Relaxed structures from a DFT study of an adlayer of OH on Si-terminated CoSi2(111)

They can include metastable forms and reference structures, such as a clean host or a free molecule. Learned potentials proposed many of the starting structures, and made any amorphous part.

A slab (Co36HOSi72), relaxed in rev-vdW-DF2 with the first 54 atoms held:
110
Lattice="11.3475 0 0 -5.6737 9.8272 0 0 0 27.5" pbc="T T F"
Si 0 2.184 6
Si 3.783 2.184 6
Si 7.565 2.184 6
Si -1.891 5.46 6
Si 1.891 5.46 6
Si 5.674 5.46 6
Si -3.782 8.735 6
Si 0 8.735 6
Si 3.783 8.735 6
Co 1.891 1.092 6.772
Co 5.674 1.092 6.772
Co 9.456 1.092 6.772
Co 0 4.368 6.772
Co 3.783 4.368 6.772
Co 7.565 4.368 6.772
Co -1.891 7.643 6.772
Co 1.891 7.643 6.772
Co 5.674 7.643 6.772
Si 0 0 7.544
Si 3.783 0 7.544
Si 7.565 0 7.544
Si -1.891 3.276 7.544
Si 1.891 3.276 7.544
Si 5.674 3.276 7.544
Si -3.783 6.552 7.544
Si 0 6.552 7.544
Si 3.783 6.552 7.544
Si 1.891 1.092 9.088
Si 5.674 1.092 9.088
Si 9.456 1.092 9.088
Si 0 4.368 9.088
Si 3.783 4.368 9.088
Si 7.565 4.368 9.088
Si -1.891 7.643 9.088
Si 1.891 7.643 9.088
Si 5.674 7.643 9.088
Co 0 0 9.861
Co 3.783 0 9.861
Co 7.565 0 9.861
Co -1.891 3.276 9.861
Co 1.891 3.276 9.861
Co 5.674 3.276 9.861
Co -3.783 6.552 9.861
Co 0 6.552 9.861
Co 3.783 6.552 9.861
Si 0 2.184 10.633
Si 3.783 2.184 10.633
Si 7.565 2.184 10.633
Si -1.891 5.46 10.633
Si 1.891 5.46 10.633
Si 5.674 5.46 10.633
Si -3.782 8.735 10.633
Si 0 8.735 10.633
Si 3.783 8.735 10.633
Si -1.858 3.255 12.193
Si 1.924 3.255 12.193
Si 5.707 3.256 12.195
Si -3.75 6.53 12.192
Si 0.031 6.532 12.181
Si 3.816 6.531 12.193
Si -5.639 9.809 12.188
Si -1.859 9.809 12.191
Si 1.925 9.809 12.192
Co 0.03 2.163 12.937
Co 3.812 2.167 12.945
Co 7.594 2.167 12.945
Co -1.864 5.439 12.946
Co 1.922 5.439 12.946
Co 5.703 5.442 12.945
Co -3.756 8.718 12.933
Co 0.03 8.722 12.943
Co 3.818 8.72 12.93
Si 1.916 1.076 13.707
Si 5.698 1.077 13.711
Si 9.48 1.076 13.707
Si 0.024 4.356 13.686
Si 3.806 4.353 13.711
Si 7.59 4.354 13.713
Si -1.864 7.627 13.685
Si 1.915 7.628 13.678
Si 5.699 7.629 13.707
Si 0.026 2.154 15.247
Si -3.768 8.726 15.245
Si 3.82 8.726 15.24
Si 3.806 2.168 15.262
Si 7.592 2.167 15.262
Si -1.858 5.448 15.279
Si 1.91 5.445 15.281
Si 5.699 5.445 15.261
Si 0.023 8.717 15.275
Co 1.913 1.075 16.011
Co 5.697 1.083 16.015
Co 9.481 1.074 16.012
Co 0.021 4.341 15.966
Co 3.809 4.353 16.015
Co 7.585 4.352 16.018
Co -1.878 7.632 15.965
Co 1.924 7.635 15.953
Co 5.696 7.631 16.012
Si -1.87 3.257 16.669
Si 1.905 3.259 16.672
Si 5.69 3.264 16.692
Si -3.765 6.549 16.671
Si 3.795 6.551 16.671
Si -5.656 9.814 16.695
Si -1.877 9.809 16.673
Si 1.913 9.806 16.669
Si 0.034 6.564 16.773
O 0.093 6.543 18.44
H -0.74 6.314 18.889

A slab (Co36HOSi72), relaxed in rev-vdW-DF2 with the first 54 atoms held:
110
Lattice="11.3475 0 0 -5.6737 9.8272 0 0 0 27.5" pbc="T T F"
Si 0 2.184 6
Si 3.783 2.184 6
Si 7.565 2.184 6
Si -1.891 5.46 6
Si 1.891 5.46 6
Si 5.674 5.46 6
Si -3.782 8.735 6
Si 0 8.735 6
Si 3.783 8.735 6
Co 1.891 1.092 6.772
Co 5.674 1.092 6.772
Co 9.456 1.092 6.772
Co 0 4.368 6.772
Co 3.783 4.368 6.772
Co 7.565 4.368 6.772
Co -1.891 7.643 6.772
Co 1.891 7.643 6.772
Co 5.674 7.643 6.772
Si 0 0 7.544
Si 3.783 0 7.544
Si 7.565 0 7.544
Si -1.891 3.276 7.544
Si 1.891 3.276 7.544
Si 5.674 3.276 7.544
Si -3.783 6.552 7.544
Si 0 6.552 7.544
Si 3.783 6.552 7.544
Si 1.891 1.092 9.088
Si 5.674 1.092 9.088
Si 9.456 1.092 9.088
Si 0 4.368 9.088
Si 3.783 4.368 9.088
Si 7.565 4.368 9.088
Si -1.891 7.643 9.088
Si 1.891 7.643 9.088
Si 5.674 7.643 9.088
Co 0 0 9.861
Co 3.783 0 9.861
Co 7.565 0 9.861
Co -1.891 3.276 9.861
Co 1.891 3.276 9.861
Co 5.674 3.276 9.861
Co -3.783 6.552 9.861
Co 0 6.552 9.861
Co 3.783 6.552 9.861
Si 0 2.184 10.633
Si 3.783 2.184 10.633
Si 7.565 2.184 10.633
Si -1.891 5.46 10.633
Si 1.891 5.46 10.633
Si 5.674 5.46 10.633
Si -3.782 8.735 10.633
Si 0 8.735 10.633
Si 3.783 8.735 10.633
Si -1.852 3.253 12.194
Si 1.92 3.253 12.194
Si 5.689 3.256 12.195
Si -3.755 6.547 12.194
Si 0.027 6.53 12.188
Si 3.812 6.535 12.19
Si -5.639 9.813 12.194
Si -1.865 9.812 12.186
Si 1.924 9.814 12.188
Co 7.591 2.174 12.929
Co -1.868 5.441 12.93
Co 1.918 5.441 12.931
Co 5.699 5.447 12.941
Co 0.029 8.719 12.922
Co 3.814 8.721 12.933
Co 0.039 2.161 12.957
Co 3.793 2.159 12.961
Co -3.755 8.736 12.956
Si 5.693 1.075 13.696
Si 9.477 1.079 13.706
Si 0.023 4.355 13.709
Si 3.802 4.352 13.712
Si 7.585 4.357 13.709
Si -1.866 7.634 13.697
Si 1.92 7.627 13.693
Si 5.699 7.635 13.717
Si 1.909 1.081 13.785
Si 7.576 2.173 15.239
Si -1.872 5.456 15.241
Si 1.91 5.454 15.242
Si 0.068 8.698 15.216
Si 3.799 8.725 15.244
Si 0.034 2.165 15.275
Si 3.792 2.154 15.276
Si 5.691 5.454 15.258
Si -3.748 8.739 15.263
Co 5.685 1.069 15.992
Co 9.459 1.095 16.006
Co 3.805 4.349 16.017
Co 0.004 4.362 16.011
Co 7.582 4.359 16.015
Co -1.862 7.648 15.996
Co 1.929 7.624 16.002
Co 5.707 7.639 16.026
Co 1.884 1.094 16.151
Si -1.893 3.279 16.691
Si 5.7 3.26 16.672
Si 1.887 3.354 16.684
Si -3.75 6.536 16.673
Si 3.803 6.542 16.704
Si 0.016 6.551 16.687
Si -1.762 9.757 16.729
Si 1.897 9.817 16.685
Si 5.598 9.802 16.682
O 2.904 0.553 17.986
H -3.287 9.697 18.459

A slab (Co36HOSi72), relaxed in rev-vdW-DF2 with the first 54 atoms held:
110
Lattice="11.3475 0 0 -5.6737 9.8272 0 0 0 27.5" pbc="T T F"
Si 0 2.184 6
Si 3.783 2.184 6
Si 7.565 2.184 6
Si -1.891 5.46 6
Si 1.891 5.46 6
Si 5.674 5.46 6
Si -3.782 8.735 6
Si 0 8.735 6
Si 3.783 8.735 6
Co 1.891 1.092 6.772
Co 5.674 1.092 6.772
Co 9.456 1.092 6.772
Co 0 4.368 6.772
Co 3.783 4.368 6.772
Co 7.565 4.368 6.772
Co -1.891 7.643 6.772
Co 1.891 7.643 6.772
Co 5.674 7.643 6.772
Si 0 0 7.544
Si 3.783 0 7.544
Si 7.565 0 7.544
Si -1.891 3.276 7.544
Si 1.891 3.276 7.544
Si 5.674 3.276 7.544
Si -3.783 6.552 7.544
Si 0 6.552 7.544
Si 3.783 6.552 7.544
Si 1.891 1.092 9.088
Si 5.674 1.092 9.088
Si 9.456 1.092 9.088
Si 0 4.368 9.088
Si 3.783 4.368 9.088
Si 7.565 4.368 9.088
Si -1.891 7.643 9.088
Si 1.891 7.643 9.088
Si 5.674 7.643 9.088
Co 0 0 9.861
Co 3.783 0 9.861
Co 7.565 0 9.861
Co -1.891 3.276 9.861
Co 1.891 3.276 9.861
Co 5.674 3.276 9.861
Co -3.783 6.552 9.861
Co 0 6.552 9.861
Co 3.783 6.552 9.861
Si 0 2.184 10.633
Si 3.783 2.184 10.633
Si 7.565 2.184 10.633
Si -1.891 5.46 10.633
Si 1.891 5.46 10.633
Si 5.674 5.46 10.633
Si -3.782 8.735 10.633
Si 0 8.735 10.633
Si 3.783 8.735 10.633
Si -1.858 3.257 12.193
Si 1.924 3.257 12.195
Si 5.707 3.255 12.192
Si -3.75 6.533 12.181
Si 0.033 6.532 12.193
Si 3.815 6.531 12.191
Si -5.639 9.81 12.191
Si -1.857 9.809 12.192
Si 1.923 9.81 12.188
Co 0.03 2.168 12.945
Co 3.812 2.167 12.944
Co 7.596 2.164 12.936
Co -1.859 5.441 12.947
Co 1.92 5.442 12.945
Co 5.702 5.439 12.944
Co -3.75 8.722 12.944
Co 0.033 8.719 12.935
Co 3.808 8.721 12.928
Si 1.916 1.078 13.711
Si 5.699 1.078 13.707
Si 9.482 1.076 13.707
Si 0.024 4.354 13.714
Si 3.807 4.354 13.711
Si 7.59 4.357 13.687
Si -1.869 7.628 13.686
Si 1.918 7.63 13.706
Si 5.7 7.628 13.677
Si 7.591 2.156 15.246
Si 0.038 8.728 15.246
Si 3.797 8.727 15.24
Si 0.025 2.17 15.261
Si 3.81 2.169 15.263
Si -1.873 5.45 15.28
Si 1.916 5.447 15.262
Si 5.704 5.446 15.277
Si -3.755 8.717 15.277
Co 1.914 1.083 16.015
Co 5.7 1.078 16.012
Co 9.479 1.076 16.011
Co 7.591 4.344 15.967
Co 0.026 4.353 16.018
Co 3.801 4.353 16.015
Co -1.856 7.635 15.966
Co 1.917 7.633 16.011
Co 5.689 7.636 15.952
Si -1.879 3.258 16.672
Si 1.91 3.266 16.693
Si 5.698 3.264 16.672
Si 0.023 6.551 16.672
Si 3.809 6.551 16.67
Si -5.659 9.805 16.669
Si -1.868 9.814 16.672
Si 1.912 9.816 16.695
Si 7.557 6.557 16.775
O 7.54 6.578 18.442
H -3.059 6.135 18.88

A slab (Co36H4O4Si72), relaxed in rev-vdW-DF2 with the first 54 atoms held:
116
Lattice="11.3475 0 0 -5.6737 9.8272 0 0 0 27.5" pbc="T T F"
Si 0 2.184 6
Si 3.783 2.184 6
Si 7.565 2.184 6
Si -1.891 5.46 6
Si 1.891 5.46 6
Si 5.674 5.46 6
Si -3.782 8.735 6
Si 0 8.735 6
Si 3.783 8.735 6
Co 1.891 1.092 6.772
Co 5.674 1.092 6.772
Co 9.456 1.092 6.772
Co 0 4.368 6.772
Co 3.783 4.368 6.772
Co 7.565 4.368 6.772
Co -1.891 7.643 6.772
Co 1.891 7.643 6.772
Co 5.674 7.643 6.772
Si 0 0 7.544
Si 3.783 0 7.544
Si 7.565 0 7.544
Si -1.891 3.276 7.544
Si 1.891 3.276 7.544
Si 5.674 3.276 7.544
Si -3.783 6.552 7.544
Si 0 6.552 7.544
Si 3.783 6.552 7.544
Si 1.891 1.092 9.088
Si 5.674 1.092 9.088
Si 9.456 1.092 9.088
Si 0 4.368 9.088
Si 3.783 4.368 9.088
Si 7.565 4.368 9.088
Si -1.891 7.643 9.088
Si 1.891 7.643 9.088
Si 5.674 7.643 9.088
Co 0 0 9.861
Co 3.783 0 9.861
Co 7.565 0 9.861
Co -1.891 3.276 9.861
Co 1.891 3.276 9.861
Co 5.674 3.276 9.861
Co -3.783 6.552 9.861
Co 0 6.552 9.861
Co 3.783 6.552 9.861
Si 0 2.184 10.633
Si 3.783 2.184 10.633
Si 7.565 2.184 10.633
Si -1.891 5.46 10.633
Si 1.891 5.46 10.633
Si 5.674 5.46 10.633
Si -3.782 8.735 10.633
Si 0 8.735 10.633
Si 3.783 8.735 10.633
Si -1.865 3.254 12.184
Si 1.915 3.262 12.193
Si 5.702 3.251 12.184
Si -3.757 6.541 12.17
Si 0.023 6.536 12.187
Si 3.804 6.549 12.183
Si -5.653 9.825 12.183
Si -1.869 9.815 12.188
Si 1.914 9.815 12.181
Co 3.808 2.171 12.947
Co 7.588 2.157 12.95
Co 5.69 5.442 12.934
Co 1.918 5.454 12.941
Co 0.021 8.722 12.94
Co 3.794 8.739 12.944
Co 0.023 2.174 12.97
Co -1.871 5.446 12.966
Co -3.762 8.727 12.964
Si 7.579 4.351 13.628
Si 5.684 7.636 13.619
Si 1.905 1.083 13.692
Si 5.695 1.078 13.701
Si 9.481 1.092 13.733
Si 0.017 4.359 13.679
Si 3.796 4.355 13.69
Si -1.878 7.634 13.669
Si 1.911 7.643 13.697
Si 5.667 5.44 15.246
Si 1.922 5.474 15.246
Si -0.002 8.72 15.23
Si 0.009 2.177 15.314
Si 3.812 2.172 15.253
Si 7.584 2.154 15.257
Si -1.88 5.459 15.303
Si -3.763 8.733 15.303
Si 3.788 8.757 15.251
Co 7.556 4.351 15.875
Co 5.676 7.626 15.868
Co 1.918 1.094 15.986
Co 5.709 1.068 16.019
Co 9.484 1.116 16.038
Co 0.036 4.387 15.964
Co 3.787 4.357 15.999
Co -1.875 7.642 15.957
Co 1.909 7.668 16.012
Si 5.673 3.265 16.617
Si 0.032 6.564 16.639
Si 3.795 6.553 16.616
Si 3.805 0.008 16.653
Si -1.86 3.339 16.686
Si 1.905 3.281 16.654
Si 7.532 6.536 16.673
Si -5.634 9.794 16.689
Si 1.851 9.786 16.727
O 8.558 0.64 17.941
O 9.261 3.471 18.343
O 7.52 6.517 18.348
H 9.255 0.07 18.36
O 5.462 9.628 18.361
H 8.878 2.653 18.721
H -3.296 5.8 18.748
H 5.948 8.888 18.773

A slab (Co36H4O4Si72), relaxed in rev-vdW-DF2 with the first 54 atoms held:
116
Lattice="11.3475 0 0 -5.6737 9.8272 0 0 0 27.5" pbc="T T F"
Si 0 2.184 6
Si 3.783 2.184 6
Si 7.565 2.184 6
Si -1.891 5.46 6
Si 1.891 5.46 6
Si 5.674 5.46 6
Si -3.782 8.735 6
Si 0 8.735 6
Si 3.783 8.735 6
Co 1.891 1.092 6.772
Co 5.674 1.092 6.772
Co 9.456 1.092 6.772
Co 0 4.368 6.772
Co 3.783 4.368 6.772
Co 7.565 4.368 6.772
Co -1.891 7.643 6.772
Co 1.891 7.643 6.772
Co 5.674 7.643 6.772
Si 0 0 7.544
Si 3.783 0 7.544
Si 7.565 0 7.544
Si -1.891 3.276 7.544
Si 1.891 3.276 7.544
Si 5.674 3.276 7.544
Si -3.783 6.552 7.544
Si 0 6.552 7.544
Si 3.783 6.552 7.544
Si 1.891 1.092 9.088
Si 5.674 1.092 9.088
Si 9.456 1.092 9.088
Si 0 4.368 9.088
Si 3.783 4.368 9.088
Si 7.565 4.368 9.088
Si -1.891 7.643 9.088
Si 1.891 7.643 9.088
Si 5.674 7.643 9.088
Co 0 0 9.861
Co 3.783 0 9.861
Co 7.565 0 9.861
Co -1.891 3.276 9.861
Co 1.891 3.276 9.861
Co 5.674 3.276 9.861
Co -3.783 6.552 9.861
Co 0 6.552 9.861
Co 3.783 6.552 9.861
Si 0 2.184 10.633
Si 3.783 2.184 10.633
Si 7.565 2.184 10.633
Si -1.891 5.46 10.633
Si 1.891 5.46 10.633
Si 5.674 5.46 10.633
Si -3.782 8.735 10.633
Si 0 8.735 10.633
Si 3.783 8.735 10.633
Si -1.865 3.256 12.184
Si 1.919 3.263 12.193
Si 5.699 3.261 12.193
Si -3.759 6.537 12.189
Si 0.037 6.539 12.184
Si 3.808 6.542 12.193
Si -5.658 9.8 12.187
Si -1.862 9.803 12.189
Si 1.925 9.803 12.191
Co 0.022 2.162 12.925
Co 3.806 2.162 12.936
Co 7.589 2.168 12.935
Co -1.863 5.444 12.928
Co -3.766 8.721 12.935
Co 0.034 8.722 12.949
Co 5.699 5.45 12.951
Co 1.919 5.451 12.964
Co 3.806 8.719 12.969
Si 1.904 1.08 13.694
Si 5.697 1.079 13.699
Si 9.475 1.075 13.707
Si 0.019 4.36 13.676
Si 3.804 4.361 13.69
Si 7.586 4.359 13.69
Si -1.868 7.632 13.665
Si 1.914 7.628 13.74
Si 5.69 7.627 13.733
Si 0 2.197 15.218
Si 3.792 2.157 15.243
Si 7.586 2.193 15.231
Si -1.872 5.437 15.24
Si -3.785 8.75 15.234
Si 1.904 5.463 15.313
Si 5.688 5.459 15.279
Si 0.021 8.718 15.262
Si 3.81 8.716 15.281
Co -1.897 7.65 15.939
Co 1.875 1.082 16.002
Co 5.695 1.075 16.005
Co 9.467 1.061 16.019
Co 3.8 4.333 15.977
Co 7.577 4.347 15.996
Co 0.004 4.356 15.964
Co 1.908 7.623 16.035
Co 5.72 7.615 16.038
Si 3.779 0.001 16.637
Si -3.701 6.501 16.625
Si 7.57 0.082 16.732
Si 5.678 3.247 16.664
Si -1.878 3.253 16.666
Si 1.89 3.261 16.658
Si -0.044 6.521 16.726
Si 3.805 6.474 16.74
Si -0.001 0.087 16.764
O 1.906 8.675 17.945
O 5.811 8.65 17.913
H 1.044 8.373 18.333
O 3.9 6.745 18.412
O 0.041 6.783 18.411
H 5.029 8.238 18.364
H 3.082 7.159 18.753
H -0.827 6.747 18.854

A slab (Co36H4O4Si72), relaxed in rev-vdW-DF2 with the first 54 atoms held:
116
Lattice="11.3475 0 0 -5.6737 9.8272 0 0 0 27.5" pbc="T T F"
Si 0 2.184 6
Si 3.783 2.184 6
Si 7.565 2.184 6
Si -1.891 5.46 6
Si 1.891 5.46 6
Si 5.674 5.46 6
Si -3.782 8.735 6
Si 0 8.735 6
Si 3.783 8.735 6
Co 1.891 1.092 6.772
Co 5.674 1.092 6.772
Co 9.456 1.092 6.772
Co 0 4.368 6.772
Co 3.783 4.368 6.772
Co 7.565 4.368 6.772
Co -1.891 7.643 6.772
Co 1.891 7.643 6.772
Co 5.674 7.643 6.772
Si 0 0 7.544
Si 3.783 0 7.544
Si 7.565 0 7.544
Si -1.891 3.276 7.544
Si 1.891 3.276 7.544
Si 5.674 3.276 7.544
Si -3.783 6.552 7.544
Si 0 6.552 7.544
Si 3.783 6.552 7.544
Si 1.891 1.092 9.088
Si 5.674 1.092 9.088
Si 9.456 1.092 9.088
Si 0 4.368 9.088
Si 3.783 4.368 9.088
Si 7.565 4.368 9.088
Si -1.891 7.643 9.088
Si 1.891 7.643 9.088
Si 5.674 7.643 9.088
Co 0 0 9.861
Co 3.783 0 9.861
Co 7.565 0 9.861
Co -1.891 3.276 9.861
Co 1.891 3.276 9.861
Co 5.674 3.276 9.861
Co -3.783 6.552 9.861
Co 0 6.552 9.861
Co 3.783 6.552 9.861
Si 0 2.184 10.633
Si 3.783 2.184 10.633
Si 7.565 2.184 10.633
Si -1.891 5.46 10.633
Si 1.891 5.46 10.633
Si 5.674 5.46 10.633
Si -3.782 8.735 10.633
Si 0 8.735 10.633
Si 3.783 8.735 10.633
Si 0.02 0 12.182
Si -1.868 3.253 12.186
Si 1.917 3.259 12.196
Si 5.699 3.251 12.189
Si -3.752 6.538 12.183
Si 0.027 6.536 12.188
Si 3.805 6.547 12.176
Si -1.864 9.819 12.187
Si 1.919 9.816 12.184
Co 3.805 2.169 12.944
Co 5.696 5.44 12.934
Co 1.92 5.45 12.94
Co -3.755 8.732 12.942
Co 0.02 8.724 12.935
Co 0.022 2.174 12.968
Co 7.584 2.161 12.956
Co -1.871 5.447 12.955
Co 3.8 8.736 12.962
Si 5.689 7.637 13.601
Si 1.901 1.083 13.707
Si 5.692 1.078 13.706
Si 9.479 1.092 13.733
Si 7.584 4.347 13.665
Si 0.018 4.359 13.672
Si 3.798 4.358 13.686
Si -1.873 7.635 13.684
Si 1.912 7.639 13.679
Si -0.017 8.717 15.229
Si 0 2.174 15.317
Si 3.796 2.161 15.251
Si 7.574 2.161 15.27
Si -1.868 5.449 15.282
Si 5.67 5.425 15.252
Si 1.93 5.474 15.259
Si -3.743 8.745 15.262
Si 3.805 8.741 15.291
Co 5.708 7.615 15.833
Co 7.568 4.345 15.939
Co 0.04 4.384 15.95
Co 1.897 1.083 16.013
Co 5.694 1.064 16.02
Co 9.473 1.119 16.025
Co 3.791 4.355 15.984
Co -1.876 7.637 15.992
Co 1.907 7.665 15.967
Si 5.664 3.262 16.639
Si 7.57 6.541 16.587
Si 0.033 6.565 16.639
Si 3.79 0.003 16.686
Si -1.842 3.342 16.736
Si 1.912 3.276 16.652
Si 3.799 6.547 16.713
Si 1.841 9.779 16.725
Si 5.709 9.763 16.717
O 8.531 0.645 17.934
H 9.271 0.106 18.331
O -1.898 3.362 18.398
O 4.065 6.811 18.369
O 5.359 9.485 18.358
H 5.236 8.53 18.563
H 8.973 2.591 18.764
H 4.204 6 18.89

A slab (Co36H4O4Si72), relaxed in rev-vdW-DF2 with the first 54 atoms held:
116
Lattice="11.3475 0 0 -5.6737 9.8272 0 0 0 27.5" pbc="T T F"
Si 0 2.184 6
Si 3.783 2.184 6
Si 7.565 2.184 6
Si -1.891 5.46 6
Si 1.891 5.46 6
Si 5.674 5.46 6
Si -3.782 8.735 6
Si 0 8.735 6
Si 3.783 8.735 6
Co 1.891 1.092 6.772
Co 5.674 1.092 6.772
Co 9.456 1.092 6.772
Co 0 4.368 6.772
Co 3.783 4.368 6.772
Co 7.565 4.368 6.772
Co -1.891 7.643 6.772
Co 1.891 7.643 6.772
Co 5.674 7.643 6.772
Si 0 0 7.544
Si 3.783 0 7.544
Si 7.565 0 7.544
Si -1.891 3.276 7.544
Si 1.891 3.276 7.544
Si 5.674 3.276 7.544
Si -3.783 6.552 7.544
Si 0 6.552 7.544
Si 3.783 6.552 7.544
Si 1.891 1.092 9.088
Si 5.674 1.092 9.088
Si 9.456 1.092 9.088
Si 0 4.368 9.088
Si 3.783 4.368 9.088
Si 7.565 4.368 9.088
Si -1.891 7.643 9.088
Si 1.891 7.643 9.088
Si 5.674 7.643 9.088
Co 0 0 9.861
Co 3.783 0 9.861
Co 7.565 0 9.861
Co -1.891 3.276 9.861
Co 1.891 3.276 9.861
Co 5.674 3.276 9.861
Co -3.783 6.552 9.861
Co 0 6.552 9.861
Co 3.783 6.552 9.861
Si 0 2.184 10.633
Si 3.783 2.184 10.633
Si 7.565 2.184 10.633
Si -1.891 5.46 10.633
Si 1.891 5.46 10.633
Si 5.674 5.46 10.633
Si -3.782 8.735 10.633
Si 0 8.735 10.633
Si 3.783 8.735 10.633
Si -1.868 3.26 12.184
Si 1.916 3.266 12.177
Si 5.697 3.26 12.19
Si -3.764 6.532 12.173
Si 0.031 6.537 12.177
Si 3.805 6.537 12.192
Si -5.65 9.812 12.183
Si -1.866 9.819 12.174
Si 1.918 9.812 12.189
Co 0.015 2.169 12.941
Co 7.59 2.168 12.94
Co -1.871 5.444 12.944
Co -3.765 8.718 12.942
Co 3.807 8.725 12.942
Co 3.806 2.173 12.975
Co 1.914 5.449 12.98
Co 5.694 5.446 12.957
Co 0.026 8.728 12.958
Si 1.905 1.081 13.638
Si -1.876 7.634 13.599
Si 5.691 1.081 13.685
Si 9.472 1.081 13.696
Si 0.015 4.356 13.653
Si 3.797 4.357 13.68
Si 7.584 4.358 13.678
Si 1.908 7.637 13.686
Si 5.692 7.633 13.683
Si 7.586 2.171 15.243
Si 3.801 8.733 15.247
Si 0 2.174 15.257
Si 3.79 2.183 15.318
Si -1.887 5.441 15.27
Si 1.909 5.443 15.33
Si 5.691 5.454 15.276
Si -3.789 8.717 15.265
Si 0.034 8.737 15.29
Co -1.881 7.64 15.811
Co 1.889 1.079 15.9
Co 0.003 4.359 15.924
Co 5.693 1.09 15.979
Co 9.461 1.081 16.008
Co 3.804 4.365 15.967
Co 7.574 4.356 15.971
Co 1.916 7.64 15.98
Co 5.684 7.633 15.983
Si -1.888 3.268 16.629
Si 5.704 3.269 16.64
Si 3.8 6.568 16.646
Si -5.666 9.824 16.627
Si 3.765 0.001 16.653
Si 1.865 3.248 16.714
Si 7.571 6.529 16.695
Si 0.012 6.56 16.675
Si 1.904 9.826 16.657
O -3.344 6.701 18.315
O -0.328 6.782 18.3
O -2 9.535 18.312
O 1.909 3.283 18.38
H -1.204 6.425 18.568
H -3.363 7.633 18.619
H -1.208 9.079 18.665
H 2.344 2.523 18.808

A slab (Co36H6O6Si72), relaxed in rev-vdW-DF2 with the first 54 atoms held:
120
Lattice="11.3475 0 0 -5.6737 9.8272 0 0 0 27.5" pbc="T T F"
Si 0 2.184 6
Si 3.783 2.184 6
Si 7.565 2.184 6
Si -1.891 5.46 6
Si 1.891 5.46 6
Si 5.674 5.46 6
Si -3.782 8.735 6
Si 0 8.735 6
Si 3.783 8.735 6
Co 1.891 1.092 6.772
Co 5.674 1.092 6.772
Co 9.456 1.092 6.772
Co 0 4.368 6.772
Co 3.783 4.368 6.772
Co 7.565 4.368 6.772
Co -1.891 7.643 6.772
Co 1.891 7.643 6.772
Co 5.674 7.643 6.772
Si 0 0 7.544
Si 3.783 0 7.544
Si 7.565 0 7.544
Si -1.891 3.276 7.544
Si 1.891 3.276 7.544
Si 5.674 3.276 7.544
Si -3.783 6.552 7.544
Si 0 6.552 7.544
Si 3.783 6.552 7.544
Si 1.891 1.092 9.088
Si 5.674 1.092 9.088
Si 9.456 1.092 9.088
Si 0 4.368 9.088
Si 3.783 4.368 9.088
Si 7.565 4.368 9.088
Si -1.891 7.643 9.088
Si 1.891 7.643 9.088
Si 5.674 7.643 9.088
Co 0 0 9.861
Co 3.783 0 9.861
Co 7.565 0 9.861
Co -1.891 3.276 9.861
Co 1.891 3.276 9.861
Co 5.674 3.276 9.861
Co -3.783 6.552 9.861
Co 0 6.552 9.861
Co 3.783 6.552 9.861
Si 0 2.184 10.633
Si 3.783 2.184 10.633
Si 7.565 2.184 10.633
Si -1.891 5.46 10.633
Si 1.891 5.46 10.633
Si 5.674 5.46 10.633
Si -3.782 8.735 10.633
Si 0 8.735 10.633
Si 3.783 8.735 10.633
Si -1.871 3.261 12.185
Si 1.912 3.261 12.185
Si 5.694 3.261 12.185
Si -3.76 6.543 12.188
Si 0.022 6.543 12.188
Si 3.805 6.543 12.188
Si -5.648 9.795 12.187
Si -1.865 9.795 12.187
Si 1.917 9.795 12.187
Co 0.018 2.162 12.926
Co 3.801 2.162 12.926
Co 7.583 2.162 12.926
Co -1.873 5.451 12.957
Co 1.91 5.451 12.957
Co 5.692 5.451 12.957
Co -3.756 8.72 12.958
Co 0.027 8.719 12.959
Co 3.809 8.72 12.958
Si 1.905 1.074 13.69
Si 5.687 1.074 13.69
Si 9.47 1.074 13.69
Si 0.015 4.358 13.663
Si 3.797 4.358 13.662
Si 7.58 4.358 13.662
Si -1.868 7.629 13.729
Si 1.915 7.629 13.729
Si 5.697 7.629 13.729
Si -0.003 2.173 15.213
Si 3.78 2.173 15.213
Si 7.562 2.173 15.213
Si -1.879 5.459 15.293
Si 1.904 5.459 15.293
Si 5.687 5.459 15.293
Si -3.757 8.725 15.263
Si 0.025 8.725 15.263
Si 3.808 8.725 15.263
Co 0.006 4.332 15.944
Co 3.788 4.332 15.943
Co 7.571 4.332 15.943
Co 1.882 1.062 15.999
Co 5.664 1.061 16
Co 9.447 1.062 16
Co -1.857 7.623 16.021
Co 1.926 7.624 16.021
Co 5.708 7.623 16.021
Si 1.892 3.237 16.622
Si 5.675 3.236 16.622
Si 9.457 3.237 16.622
Si -0.015 0.085 16.724
Si 3.767 0.084 16.724
Si 7.55 0.084 16.725
Si 0.03 6.472 16.704
Si 3.812 6.472 16.704
Si 7.595 6.472 16.704
O -1.842 8.674 17.922
O 1.942 8.673 17.922
O 5.725 8.674 17.922
H -2.678 8.355 18.343
H 1.108 8.352 18.343
H 4.89 8.356 18.344
O -3.614 6.616 18.392
O 0.169 6.619 18.392
O 3.95 6.616 18.392
H -0.689 6.631 18.856
H 3.092 6.629 18.856
H 6.876 6.622 18.857
